Relaxed structures from a DFT study of HF adsorbed on Si(100)-(2×1), with one NH2 and one H on each dimer, and every NH2 on the same side of the row

They can include metastable forms and reference structures, such as a clean host or a free molecule. Learned potentials proposed many of the starting structures, and made any amorphous part.

A slab (FH29N4Si56), relaxed in r2SCAN+rVV10 with the first 32 atoms held:
90
Lattice="10.8715 0 0 0 10.8715 0 0 0 28" pbc="T T F"
H 0.806 0.806 5.006
H 6.239 0.804 5
H 1.912 1.912 5.006
H 7.35 1.914 5
H 3.524 3.524 5.006
H 8.957 3.522 5
H 4.63 4.63 5.006
H 10.068 4.632 5
H 0.804 6.239 5
H 6.242 6.242 5.006
H 7.348 7.348 5.006
H 1.914 7.35 5
H 3.522 8.957 5
H 8.959 8.959 5.006
H 4.632 10.068 5
H 10.066 10.066 5.006
Si 0 0 5.928
Si 5.436 0 5.928
Si 2.718 2.718 5.928
Si 8.154 2.718 5.928
Si 0 5.436 5.928
Si 5.436 5.436 5.928
Si 2.718 8.154 5.928
Si 8.154 8.154 5.928
Si 4.077 1.359 7.287
Si 9.513 1.359 7.287
Si 1.359 4.077 7.287
Si 6.795 4.077 7.287
Si 4.077 6.795 7.287
Si 9.513 6.795 7.287
Si 1.359 9.513 7.287
Si 6.795 9.513 7.287
Si 8.132 0.022 8.646
Si 5.461 2.694 8.642
Si 10.85 2.74 8.644
Si 8.174 5.415 8.641
Si 2.695 5.461 8.645
Si 0.022 8.135 8.645
Si 5.41 8.178 8.645
Si 2.74 10.847 8.642
Si 1.355 1.351 9.919
Si 4.082 4.078 9.915
Si 6.795 6.797 9.918
Si 9.514 9.515 9.927
Si 6.791 1.355 10.083
Si 9.511 4.079 10.076
Si 1.365 6.806 10.083
Si 4.07 9.51 10.085
Si 2.73 2.704 11.222
Si 5.437 5.439 11.237
Si 8.151 8.154 11.238
Si 0.011 10.861 11.252
Si 8.163 2.709 11.474
Si -0.001 5.446 11.467
Si 2.717 8.157 11.502
Si 5.439 10.855 11.481
Si 9.599 1.292 12.729
Si 4 1.414 12.722
Si 1.432 4 12.686
Si 6.733 4.146 12.711
Si 4.166 6.73 12.737
Si 9.451 6.879 12.725
Si 6.869 9.432 12.733
Si 1.282 9.581 12.765
Si 4.938 3.212 13.912
Si 3.228 4.91 13.901
Si 7.661 5.939 13.924
Si 2.208 0.513 13.963
Si 0.521 2.242 13.961
Si 5.954 7.643 13.993
Si 10.343 8.673 13.968
Si 8.646 10.396 13.965
H 5.29 2.869 15.329
H 8.036 5.553 15.327
H 2.588 0.169 15.367
H 10.675 8.289 15.371
H 2.529 6.898 15.532
F 2.579 7.894 15.474
N 8.292 0.051 15.591
N 0.222 2.816 15.593
N 2.703 5.364 15.554
N 5.568 8.031 15.639
H 7.861 0.963 15.667
H 10.367 3.52 15.666
H 1.914 4.799 15.865
H 4.594 8.211 15.855
H 3.437 5.251 16.246
H 7.763 10.27 16.157
H 0.023 2.092 16.273
H 6.019 7.517 16.38
